Relaxed structures from a DFT study of CH2C adsorbed on Co/Si-terminated CoSi(100)

They can include metastable forms and reference structures, such as a clean host or a free molecule. Learned potentials proposed many of the starting structures, and made any amorphous part.

A slab (C2Co48H2Si48), relaxed in rev-vdW-DF2 with the first 48 atoms held:
100
Lattice="12.4992 0 0 -3.1248 9.3744 0 0 0 22.5" pbc="T T F"
Co 0 2.219 6
Co 6.25 2.219 6
Co 3.125 5.344 6
Co 9.374 5.344 6
Co 0 8.469 6
Co 6.25 8.469 6
Si 0.983 0 6.055
Si 7.232 0 6.055
Si 4.107 3.125 6.055
Si 10.357 3.125 6.055
Si 0.983 6.25 6.055
Si 7.232 6.25 6.055
Si 4.687 0.58 6.874
Si 10.937 0.58 6.874
Co 2.468 1.562 6.929
Co 8.718 1.562 6.929
Si 1.562 3.704 6.874
Si 7.812 3.704 6.874
Co -0.657 4.687 6.929
Co 5.593 4.687 6.929
Si -1.562 6.829 6.874
Si 4.687 6.829 6.874
Co 2.468 7.812 6.929
Co 8.718 7.812 6.929
Co 4.687 2.468 8.21
Co 10.937 2.468 8.21
Co 1.562 5.593 8.21
Co 7.812 5.593 8.21
Co -1.562 8.718 8.21
Co 4.687 8.718 8.21
Si 0.58 1.562 8.264
Si 6.829 1.562 8.264
Si 3.704 4.687 8.264
Si 9.954 4.687 8.264
Si 0.58 7.812 8.264
Si 6.829 7.812 8.264
Co 5.344 0 9.139
Co 11.594 0 9.139
Si 3.125 0.983 9.084
Si 9.374 0.983 9.084
Co 2.219 3.125 9.139
Co 8.469 3.125 9.139
Si 0 4.107 9.084
Si 6.25 4.107 9.084
Co -0.906 6.25 9.139
Co 5.344 6.25 9.139
Si 3.125 7.232 9.084
Si 9.374 7.232 9.084
Co 0.016 2.223 10.428
Co 6.268 2.219 10.425
Co 3.116 5.338 10.44
Co 9.382 5.337 10.42
Co 0.015 8.464 10.423
Co 6.259 8.464 10.424
Si 0.986 0.002 10.472
Si 7.234 0 10.494
Si 4.111 3.126 10.491
Si 10.358 3.126 10.493
Si 0.973 6.234 10.521
Si 7.231 6.248 10.492
Si 4.706 0.579 11.291
Si 10.943 0.561 11.3
Co 2.494 1.539 11.298
Co 8.738 1.541 11.31
Si 1.571 3.711 11.315
Si 7.821 3.7 11.303
Co 5.611 4.662 11.308
Si -1.566 6.818 11.302
Si 4.688 6.818 11.304
Co 2.488 7.777 11.315
Co 8.728 7.787 11.303
Co -0.639 4.658 11.365
Co 4.754 2.489 12.608
Co 10.965 2.454 12.61
Co 7.871 5.627 12.614
Co 4.731 8.738 12.612
Co -1.527 8.758 12.581
Co 1.585 5.611 12.738
Si 0.633 1.491 12.827
Si 6.875 1.549 12.846
Si 3.751 4.673 12.838
Si 9.988 4.699 12.82
Si 6.858 7.799 12.845
Si 0.592 7.877 12.762
Co 2.258 3.046 13.383
Co 8.47 3.087 13.404
Co 5.34 6.202 13.405
Co 2.219 9.326 13.402
Co 8.457 9.312 13.42
Si 3.235 0.946 13.476
Si 9.452 0.937 13.474
Si 0.067 3.814 13.471
Si 6.356 4.081 13.473
Co -0.885 6.297 13.454
Si 3.223 7.197 13.49
Si 9.48 7.217 13.473
C 0.503 5.31 14.39
C 0.067 6.165 15.395
H 0.61 7.088 15.626
H -0.589 5.798 16.191

A slab (C2Co48H2Si48), relaxed in rev-vdW-DF2 with the first 48 atoms held:
100
Lattice="12.4992 0 0 -3.1248 9.3744 0 0 0 22.5" pbc="T T F"
Co 0 2.219 6
Co 6.25 2.219 6
Co 3.125 5.344 6
Co 9.374 5.344 6
Co 0 8.469 6
Co 6.25 8.469 6
Si 0.983 0 6.055
Si 7.232 0 6.055
Si 4.107 3.125 6.055
Si 10.357 3.125 6.055
Si 0.983 6.25 6.055
Si 7.232 6.25 6.055
Si 4.687 0.58 6.874
Si 10.937 0.58 6.874
Co 2.468 1.562 6.929
Co 8.718 1.562 6.929
Si 1.562 3.704 6.874
Si 7.812 3.704 6.874
Co -0.657 4.687 6.929
Co 5.593 4.687 6.929
Si -1.562 6.829 6.874
Si 4.687 6.829 6.874
Co 2.468 7.812 6.929
Co 8.718 7.812 6.929
Co 4.687 2.468 8.21
Co 10.937 2.468 8.21
Co 1.562 5.593 8.21
Co 7.812 5.593 8.21
Co -1.562 8.718 8.21
Co 4.687 8.718 8.21
Si 0.58 1.562 8.264
Si 6.829 1.562 8.264
Si 3.704 4.687 8.264
Si 9.954 4.687 8.264
Si 0.58 7.812 8.264
Si 6.829 7.812 8.264
Co 5.344 0 9.139
Co 11.594 0 9.139
Si 3.125 0.983 9.084
Si 9.374 0.983 9.084
Co 2.219 3.125 9.139
Co 8.469 3.125 9.139
Si 0 4.107 9.084
Si 6.25 4.107 9.084
Co -0.906 6.25 9.139
Co 5.344 6.25 9.139
Si 3.125 7.232 9.084
Si 9.374 7.232 9.084
Co 0.008 2.223 10.415
Co 6.268 2.21 10.418
Co 3.12 5.338 10.429
Co 9.39 5.342 10.43
Co 0.01 8.47 10.431
Co 6.257 8.467 10.422
Si 0.986 0.013 10.495
Si 4.11 3.12 10.483
Si 10.357 3.131 10.498
Si 0.975 6.23 10.528
Si 7.234 6.255 10.484
Si 4.105 9.371 10.495
Si 4.702 0.557 11.305
Si 10.94 0.572 11.295
Co 8.738 1.54 11.309
Co 2.484 1.557 11.331
Si 1.555 3.697 11.317
Si 7.812 3.692 11.302
Co -0.63 4.669 11.343
Co 5.622 4.66 11.288
Si -1.566 6.847 11.288
Si 4.69 6.819 11.299
Co 2.479 7.76 11.33
Co 8.729 7.801 11.3
Co 4.76 2.476 12.586
Co 10.962 2.471 12.622
Co 7.835 5.628 12.6
Co 4.728 8.732 12.609
Co -1.518 8.771 12.619
Si 6.87 1.543 12.844
Si 0.62 1.565 12.839
Si 3.795 4.657 12.774
Si 9.923 4.719 12.82
Co 1.619 5.534 12.76
Si 0.613 7.806 12.847
Si 6.857 7.806 12.843
Co 8.451 3.08 13.41
Co 5.34 6.198 13.403
Co -0.979 6.275 13.377
Co 2.23 9.31 13.404
Co 8.452 9.342 13.407
Si 3.251 0.938 13.5
Si 9.45 0.939 13.471
Co 2.337 3.038 13.451
Si 6.34 4.077 13.479
Si 3.223 7.171 13.496
Si 9.437 7.237 13.465
Si -0.274 4.088 13.569
C 1.306 4.415 14.38
C 2.145 3.912 15.373
H 3.067 4.436 15.654
H 1.756 3.227 16.134

A slab (C2Co48H2Si48), relaxed in rev-vdW-DF2 with the first 48 atoms held:
100
Lattice="12.4992 0 0 -3.1248 9.3744 0 0 0 22.5" pbc="T T F"
Co 0 2.219 6
Co 6.25 2.219 6
Co 3.125 5.344 6
Co 9.374 5.344 6
Co 0 8.469 6
Co 6.25 8.469 6
Si 0.983 0 6.055
Si 7.232 0 6.055
Si 4.107 3.125 6.055
Si 10.357 3.125 6.055
Si 0.983 6.25 6.055
Si 7.232 6.25 6.055
Si 4.687 0.58 6.874
Si 10.937 0.58 6.874
Co 2.468 1.562 6.929
Co 8.718 1.562 6.929
Si 1.562 3.704 6.874
Si 7.812 3.704 6.874
Co -0.657 4.687 6.929
Co 5.593 4.687 6.929
Si -1.562 6.829 6.874
Si 4.687 6.829 6.874
Co 2.468 7.812 6.929
Co 8.718 7.812 6.929
Co 4.687 2.468 8.21
Co 10.937 2.468 8.21
Co 1.562 5.593 8.21
Co 7.812 5.593 8.21
Co -1.562 8.718 8.21
Co 4.687 8.718 8.21
Si 0.58 1.562 8.264
Si 6.829 1.562 8.264
Si 3.704 4.687 8.264
Si 9.954 4.687 8.264
Si 0.58 7.812 8.264
Si 6.829 7.812 8.264
Co 5.344 0 9.139
Co 11.594 0 9.139
Si 3.125 0.983 9.084
Si 9.374 0.983 9.084
Co 2.219 3.125 9.139
Co 8.469 3.125 9.139
Si 0 4.107 9.084
Si 6.25 4.107 9.084
Co -0.906 6.25 9.139
Co 5.344 6.25 9.139
Si 3.125 7.232 9.084
Si 9.374 7.232 9.084
Co 0.017 2.211 10.422
Co 6.263 2.215 10.43
Co 3.125 5.334 10.428
Co 9.378 5.352 10.43
Co 0.025 8.454 10.412
Co 6.258 8.471 10.423
Si -2.123 9.337 10.443
Si 7.235 0.003 10.5
Si 4.111 3.129 10.492
Si 10.36 3.144 10.495
Si 0.981 6.242 10.497
Si 7.225 6.259 10.507
Si 4.706 0.568 11.3
Si 10.929 0.571 11.31
Co 2.527 1.534 11.265
Co 8.742 1.549 11.315
Si 1.55 3.697 11.328
Si 7.812 3.706 11.303
Co -0.654 4.684 11.33
Co 5.597 4.66 11.314
Si -1.582 6.822 11.306
Si 4.689 6.815 11.303
Co 2.486 7.777 11.311
Co 8.707 7.821 11.329
Si 0.664 1.437 12.568
Co 4.718 2.485 12.624
Co 10.998 2.476 12.6
Co 1.591 5.605 12.632
Co 7.851 5.626 12.626
Co -1.512 8.728 12.578
Co 4.74 8.732 12.615
Si 0.615 7.805 12.833
Si 6.856 1.556 12.856
Si 3.698 4.632 12.87
Si 9.974 4.719 12.888
Si 6.885 7.822 12.914
Co 8.464 3.09 13.409
Co 5.326 6.193 13.396
Co 2.223 9.318 13.397
Co 11.589 0.081 13.53
Si 3.222 0.914 13.468
Si 9.42 0.961 13.479
Co 2.144 3.009 13.456
Si 6.34 4.074 13.468
Co -0.979 6.311 13.453
Si 3.218 7.183 13.47
Si 9.417 7.281 13.53
Si -0.01 4.314 13.619
C 0.136 2.523 14.066
C -0.312 1.502 15.017
H 0.472 0.894 15.491
H 11.383 1.786 15.707

A slab (C2Co48H2Si48), relaxed in rev-vdW-DF2 with the first 48 atoms held:
100
Lattice="12.4992 0 0 -3.1248 9.3744 0 0 0 22.5" pbc="T T F"
Co 0 2.219 6
Co 6.25 2.219 6
Co 3.125 5.344 6
Co 9.374 5.344 6
Co 0 8.469 6
Co 6.25 8.469 6
Si 0.983 0 6.055
Si 7.232 0 6.055
Si 4.107 3.125 6.055
Si 10.357 3.125 6.055
Si 0.983 6.25 6.055
Si 7.232 6.25 6.055
Si 4.687 0.58 6.874
Si 10.937 0.58 6.874
Co 2.468 1.562 6.929
Co 8.718 1.562 6.929
Si 1.562 3.704 6.874
Si 7.812 3.704 6.874
Co -0.657 4.687 6.929
Co 5.593 4.687 6.929
Si -1.562 6.829 6.874
Si 4.687 6.829 6.874
Co 2.468 7.812 6.929
Co 8.718 7.812 6.929
Co 4.687 2.468 8.21
Co 10.937 2.468 8.21
Co 1.562 5.593 8.21
Co 7.812 5.593 8.21
Co -1.562 8.718 8.21
Co 4.687 8.718 8.21
Si 0.58 1.562 8.264
Si 6.829 1.562 8.264
Si 3.704 4.687 8.264
Si 9.954 4.687 8.264
Si 0.58 7.812 8.264
Si 6.829 7.812 8.264
Co 5.344 0 9.139
Co 11.594 0 9.139
Si 3.125 0.983 9.084
Si 9.374 0.983 9.084
Co 2.219 3.125 9.139
Co 8.469 3.125 9.139
Si 0 4.107 9.084
Si 6.25 4.107 9.084
Co -0.906 6.25 9.139
Co 5.344 6.25 9.139
Si 3.125 7.232 9.084
Si 9.374 7.232 9.084
Co 0.006 2.219 10.424
Co 6.27 2.205 10.408
Si 4.123 3.099 10.444
Co 3.129 5.338 10.437
Co 9.387 5.344 10.428
Co 0.006 8.469 10.435
Co 6.251 8.459 10.421
Si 0.979 0.005 10.505
Si 10.357 3.132 10.489
Si 0.985 6.26 10.532
Si 7.236 6.255 10.488
Si 4.105 9.37 10.484
Si 4.671 0.574 11.294
Si 10.933 0.559 11.298
Co 8.729 1.534 11.304
Co 2.458 1.575 11.326
Si 1.55 3.712 11.301
Si 7.827 3.699 11.294
Co -0.625 4.675 11.306
Co 5.648 4.665 11.262
Si -1.559 6.831 11.305
Si 4.673 6.831 11.328
Co 8.724 7.783 11.312
Co 2.467 7.8 11.356
Co 4.737 2.49 12.573
Co 10.962 2.476 12.595
Si 3.816 4.566 12.602
Co 7.842 5.615 12.621
Co -1.524 8.751 12.628
Co 4.739 8.761 12.612
Co 1.677 5.55 12.743
Si 6.86 1.585 12.818
Si 9.974 4.69 12.844
Si 0.6 1.548 12.863
Si 0.611 7.843 12.904
Si 6.826 7.761 12.852
Co 8.47 3.079 13.392
Co -0.911 6.21 13.41
Co 8.441 9.312 13.399
Co 5.261 0.109 13.45
Si 9.463 0.939 13.471
Si 3.159 1.017 13.496
Co 2.162 3.146 13.483
Si -0.022 4.044 13.458
Si 6.351 4.052 13.476
Co 5.287 6.139 13.46
Si 9.467 7.199 13.471
Si 3.185 7.574 13.656
C 3.306 5.8 14.071
C 2.387 4.929 14.745
H 2.764 3.9 15.074
H 1.662 5.329 15.46

A slab (C2Co48H2Si48), relaxed in rev-vdW-DF2 with the first 48 atoms held:
100
Lattice="12.4992 0 0 -3.1248 9.3744 0 0 0 22.5" pbc="T T F"
Co 0 2.219 6
Co 6.25 2.219 6
Co 3.125 5.344 6
Co 9.374 5.344 6
Co 0 8.469 6
Co 6.25 8.469 6
Si 0.983 0 6.055
Si 7.232 0 6.055
Si 4.107 3.125 6.055
Si 10.357 3.125 6.055
Si 0.983 6.25 6.055
Si 7.232 6.25 6.055
Si 4.687 0.58 6.874
Si 10.937 0.58 6.874
Co 2.468 1.562 6.929
Co 8.718 1.562 6.929
Si 1.562 3.704 6.874
Si 7.812 3.704 6.874
Co -0.657 4.687 6.929
Co 5.593 4.687 6.929
Si -1.562 6.829 6.874
Si 4.687 6.829 6.874
Co 2.468 7.812 6.929
Co 8.718 7.812 6.929
Co 4.687 2.468 8.21
Co 10.937 2.468 8.21
Co 1.562 5.593 8.21
Co 7.812 5.593 8.21
Co -1.562 8.718 8.21
Co 4.687 8.718 8.21
Si 0.58 1.562 8.264
Si 6.829 1.562 8.264
Si 3.704 4.687 8.264
Si 9.954 4.687 8.264
Si 0.58 7.812 8.264
Si 6.829 7.812 8.264
Co 5.344 0 9.139
Co 11.594 0 9.139
Si 3.125 0.983 9.084
Si 9.374 0.983 9.084
Co 2.219 3.125 9.139
Co 8.469 3.125 9.139
Si 0 4.107 9.084
Si 6.25 4.107 9.084
Co -0.906 6.25 9.139
Co 5.344 6.25 9.139
Si 3.125 7.232 9.084
Si 9.374 7.232 9.084
Co 0.012 2.214 10.449
Co 6.261 2.223 10.426
Co 3.131 5.334 10.423
Co 9.387 5.336 10.43
Co 0.018 8.467 10.416
Co 6.254 8.464 10.423
Si 7.234 0.005 10.492
Si 4.108 3.126 10.489
Si 10.359 3.131 10.513
Si 0.987 6.246 10.479
Si 7.23 6.246 10.491
Si -2.129 9.358 10.457
Si 4.703 0.574 11.295
Si 10.924 0.565 11.302
Co 2.5 1.543 11.3
Co 8.738 1.542 11.311
Si 1.564 3.693 11.349
Si 7.82 3.699 11.306
Co -0.648 4.679 11.33
Co 5.601 4.657 11.314
Si -1.576 6.836 11.289
Si 4.684 6.811 11.301
Co 2.484 7.787 11.297
Co 8.726 7.796 11.29
Co 4.736 2.487 12.611
Co 10.988 2.459 12.637
Co 1.619 5.642 12.602
Co 7.851 5.624 12.61
Co 4.725 8.732 12.603
Co -1.514 8.758 12.595
Si 0.598 1.446 12.678
Si 3.712 4.631 12.848
Si 0.62 7.831 12.827
Si 6.841 7.787 12.829
Si 6.871 1.556 12.851
Si 9.982 4.709 12.885
Co 8.465 3.089 13.414
Co 5.32 6.183 13.404
Co -0.974 6.347 13.43
Co 2.238 9.323 13.39
Co 8.403 9.312 13.429
Si 3.26 0.913 13.48
Si 9.43 0.947 13.489
Co 2.277 2.971 13.522
Si 6.351 4.07 13.466
Si 0.01 4.4 13.546
Si 3.217 7.192 13.466
Si 9.422 7.238 13.476
C 0.384 2.712 14.14
C 1.177 2.417 15.277
H 1.333 1.38 15.591
H 1.304 3.165 16.067
